Relaxed crystal structures

Ge2Te3 (P-1), relaxed in r2SCAN:
{"group": "P-1", "cell": {"a": 8.771, "b": 7.603, "c": 7.925, "alpha": 63.45, "beta": 92.98, "gamma": 124.82}, "sites": [["Ge", "2i", 0.4942, 0.7322, 0.9343], ["Ge", "2i", 0.1983, 0.6524, 0.0588], ["Te", "2i", 0.5754, 0.5133, 0.2425], ["Te", "2i", 0.0807, 0.8236, 0.7636], ["Te", "2i", 0.7532, 0.2039, 0.6877]]}
